Relaxed structures from a DFT study of the reaction Al* + ZrCl4(g) → [1 Zr in Al's place, with 1 Cl adsorbed]* + AlCl3(g) at a top Al atom (originally bonded to 3 O) on bare amorphous Al2O3

They can include metastable forms and reference structures, such as a clean host or a free molecule. Learned potentials proposed many of the starting structures, and made any amorphous part.

A slab (Al35ClH6O57Zr), relaxed in r2SCAN+rVV10 with the first 52 atoms held:
100
Lattice="10.3634 0 0 -0.0736 10.699 0 0 0 30" pbc="T T F"
H 0.559 4.656 6
H 9.607 0.713 6.199
H 5.632 10.403 6.731
O 0.467 5.129 6.829
O 9.748 10.666 6.761
H 9.216 6.821 7.071
O 5.081 10.394 7.52
H 5.85 3.325 7.611
H 1.074 0.032 7.696
O 8.667 6.339 7.703
O 9.895 2.857 7.856
O 7.309 9.059 7.923
O 7.394 1.112 8.008
O 5.21 2.731 8.013
O 2.407 3.369 8.13
Al 9.449 4.684 8.081
Al 1.776 5.05 8.104
O 2.843 6.349 8.106
Al 8.641 10.293 8.097
O 1.708 0.529 8.281
Al 1.059 2.227 8.485
Al 5.694 1.061 8.626
O 7.882 4.029 8.639
O 9.609 8.793 8.656
Al 8.473 2.212 8.85
Al 5.698 9.097 8.78
Al 8.071 7.672 8.858
O 3.776 9.044 9.201
Al 3.864 3.176 9.336
O 0.419 4.942 9.326
O 9.387 0.712 9.424
Al 3.141 7.388 9.432
O 4.031 1.361 9.509
O 6.329 7.542 9.528
Al 2.936 10.63 9.5
O 5.972 10.427 9.972
Al 6.879 4.149 10.114
O 0.801 2.328 10.245
O 5.134 4.168 10.174
Al 10.305 8.272 10.16
O 1.593 7.613 10.329
O 9.011 7.104 10.36
O 7.605 2.534 10.503
O 2.728 4.054 10.619
Al 0.226 0.58 10.739
O 4.096 6.629 10.674
Al 0.954 4.024 10.781
O 1.936 10.629 10.955
O 7.274 5.504 11.122
Al 5.875 6.843 11.183
O 9.971 9.604 11.252
Al 4.009 4.947 11.604
Al 5.889 10.114 11.678
Al 8.945 6.043 11.782
Al 8.1 1.837 12
O 10.143 4.623 12
Al 1.828 7.176 12.051
O 6.291 8.396 12.142
O 9.78 1.367 12.179
O 7.249 0.377 12.478
O 0.106 7.341 12.499
O 4.396 10.534 12.544
O 2.452 5.625 12.611
O 5.2 5.946 12.647
O 4.584 3.469 12.682
Al 2.522 10.353 12.7
O 2.531 8.508 12.95
Al 10.085 9.017 12.928
O 2.337 1.484 13.223
O 7.594 2.812 13.421
Al 0.586 1.369 13.534
O 8.529 5.849 13.512
O 0.763 10.305 13.56
Al 3.508 2.615 13.812
Al 5.926 3.265 13.841
Al 6.902 8.346 13.819
O 8.539 9.057 13.783
Al 9.893 4.656 13.88
Al 7.795 10.633 14.138
O 0.007 2.892 14.185
Al 4.855 0.043 14.324
Al 2.411 5.363 14.37
Al 5.107 6.055 14.367
O 5.012 1.802 14.502
O 6.279 9.864 14.593
O 3.018 3.868 14.843
O 0.742 5.531 14.837
O 6.427 7.085 14.845
Al 2.7 8.377 14.764
Al 8.745 2.647 14.881
O 6.087 4.653 14.913
O 3.513 6.706 14.895
O 3.417 9.934 14.938
Al 7.679 5.72 15.124
O 8.702 0.978 15.162
O 8.721 4.265 15.427
O 1.197 8.173 15.604
O 8.642 6.796 16.185
Zr 0.156 6.742 16.381
Cl 1.007 5.986 18.476

A slab (Al35ClH6O57Zr), relaxed in r2SCAN+rVV10 with the first 52 atoms held:
100
Lattice="10.3634 0 0 -0.0736 10.699 0 0 0 30" pbc="T T F"
H 0.559 4.656 6
H 9.607 0.713 6.199
H 5.632 10.403 6.731
O 0.467 5.129 6.829
O 9.748 10.666 6.761
H 9.216 6.821 7.071
O 5.081 10.394 7.52
H 5.85 3.325 7.611
H 1.074 0.032 7.696
O 8.667 6.339 7.703
O 9.895 2.857 7.856
O 7.309 9.059 7.923
O 7.394 1.112 8.008
O 5.21 2.731 8.013
O 2.407 3.369 8.13
Al 9.449 4.684 8.081
Al 1.776 5.05 8.104
O 2.843 6.349 8.106
Al 8.641 10.293 8.097
O 1.708 0.529 8.281
Al 1.059 2.227 8.485
Al 5.694 1.061 8.626
O 7.882 4.029 8.639
O 9.609 8.793 8.656
Al 8.473 2.212 8.85
Al 5.698 9.097 8.78
Al 8.071 7.672 8.858
O 3.776 9.044 9.201
Al 3.864 3.176 9.336
O 0.419 4.942 9.326
O 9.387 0.712 9.424
Al 3.141 7.388 9.432
O 4.031 1.361 9.509
O 6.329 7.542 9.528
Al 2.936 10.63 9.5
O 5.972 10.427 9.972
Al 6.879 4.149 10.114
O 0.801 2.328 10.245
O 5.134 4.168 10.174
Al 10.305 8.272 10.16
O 1.593 7.613 10.329
O 9.011 7.104 10.36
O 7.605 2.534 10.503
O 2.728 4.054 10.619
Al 0.226 0.58 10.739
O 4.096 6.629 10.674
Al 0.954 4.024 10.781
O 1.936 10.629 10.955
O 7.274 5.504 11.122
Al 5.875 6.843 11.183
O 9.971 9.604 11.252
Al 4.009 4.947 11.604
Al 5.931 10.065 11.681
Al 8.884 6.14 11.829
Al 8.099 1.788 11.968
Al 1.844 7.171 12.047
O 10.1 4.659 12.09
O 6.358 8.367 12.108
O 9.802 1.38 12.191
O 7.276 0.344 12.47
O 0.129 7.338 12.514
O 4.425 10.52 12.501
O 2.438 5.604 12.618
O 4.569 3.487 12.672
O 5.178 5.971 12.667
Al 2.581 10.34 12.696
O 2.572 8.486 12.933
Al 10.116 9.025 12.931
O 2.371 1.487 13.17
O 7.571 2.833 13.311
O 8.14 6.52 13.398
Al 0.649 1.318 13.508
O 0.823 10.283 13.552
Al 7.141 8.115 13.729
Al 3.533 2.594 13.805
Al 5.929 3.288 13.795
O 8.632 9.132 13.842
Al 10.196 4.505 13.897
Al 7.738 10.603 14.176
Al 4.909 0.01 14.28
O 0.077 2.778 14.273
Al 2.501 5.378 14.382
Al 5.146 6.127 14.391
O 5.048 1.794 14.457
O 6.272 9.764 14.527
Al 8.695 2.679 14.738
Al 2.733 8.404 14.745
O 2.996 3.835 14.835
O 6.132 4.682 14.867
O 0.83 5.549 14.866
O 3.534 6.728 14.914
O 3.396 9.992 14.858
O 8.775 4.402 14.997
Al 7.674 5.84 15.039
O 6.37 7.174 14.996
O 8.493 1.073 15.196
O 1.236 8.209 15.604
O 8.708 6.73 16.19
Zr 0.217 6.783 16.397
Cl 1.065 6.002 18.48

A slab (Al35ClH6O57Zr), relaxed in r2SCAN+rVV10 with the first 52 atoms held:
100
Lattice="10.3634 0 0 -0.0736 10.699 0 0 0 30" pbc="T T F"
H 0.559 4.656 6
H 9.607 0.713 6.199
H 5.632 10.403 6.731
O 0.467 5.129 6.829
O 9.748 10.666 6.761
H 9.216 6.821 7.071
O 5.081 10.394 7.52
H 5.85 3.325 7.611
H 1.074 0.032 7.696
O 8.667 6.339 7.703
O 9.895 2.857 7.856
O 7.309 9.059 7.923
O 7.394 1.112 8.008
O 5.21 2.731 8.013
O 2.407 3.369 8.13
Al 9.449 4.684 8.081
Al 1.776 5.05 8.104
O 2.843 6.349 8.106
Al 8.641 10.293 8.097
O 1.708 0.529 8.281
Al 1.059 2.227 8.485
Al 5.694 1.061 8.626
O 7.882 4.029 8.639
O 9.609 8.793 8.656
Al 8.473 2.212 8.85
Al 5.698 9.097 8.78
Al 8.071 7.672 8.858
O 3.776 9.044 9.201
Al 3.864 3.176 9.336
O 0.419 4.942 9.326
O 9.387 0.712 9.424
Al 3.141 7.388 9.432
O 4.031 1.361 9.509
O 6.329 7.542 9.528
Al 2.936 10.63 9.5
O 5.972 10.427 9.972
Al 6.879 4.149 10.114
O 0.801 2.328 10.245
O 5.134 4.168 10.174
Al 10.305 8.272 10.16
O 1.593 7.613 10.329
O 9.011 7.104 10.36
O 7.605 2.534 10.503
O 2.728 4.054 10.619
Al 0.226 0.58 10.739
O 4.096 6.629 10.674
Al 0.954 4.024 10.781
O 1.936 10.629 10.955
O 7.274 5.504 11.122
Al 5.875 6.843 11.183
O 9.971 9.604 11.252
Al 4.009 4.947 11.604
Al 8.876 5.974 11.728
Al 5.908 10.121 11.665
Al 8.069 1.648 11.979
O 10.139 4.692 11.958
Al 1.955 7.283 12.105
O 9.808 1.32 12.18
O 6.309 8.393 12.153
O 7.332 0.173 12.364
O 2.5 5.684 12.629
O 5.238 5.926 12.606
O 4.481 10.602 12.617
O 4.558 3.477 12.708
Al 2.606 10.417 12.697
O 0.293 7.558 12.79
Al 10.081 9.221 12.898
O 2.761 8.584 12.969
O 2.348 1.478 13.29
O 7.557 2.704 13.366
O 8.685 6.014 13.526
Al 0.547 1.325 13.618
O 0.874 10.29 13.589
Al 5.934 3.27 13.826
Al 9.97 4.645 13.841
Al 6.971 8.551 13.789
Al 3.503 2.63 13.878
O 0.092 2.959 14.05
O 8.758 8.942 14.1
Al 5.194 6.14 14.308
Al 5.054 0.107 14.388
Al 2.46 5.411 14.411
O 5.04 1.867 14.572
Al 8.806 2.609 14.677
O 0.763 5.612 14.732
O 6.538 7.169 14.725
Al 2.908 8.418 14.813
O 6.543 10.01 14.772
O 9.195 0.965 14.939
O 2.989 3.888 14.889
O 6.123 4.706 14.857
O 3.624 6.717 14.896
Al 7.688 5.686 15.109
Zr 10.12 7.346 15.095
O 3.73 9.889 15.093
O 8.704 4.206 15.239
Al 8.224 10.259 15.325
O 1.398 8.191 15.638
O 8.724 6.643 16.174
Cl 8.691 9.594 17.25
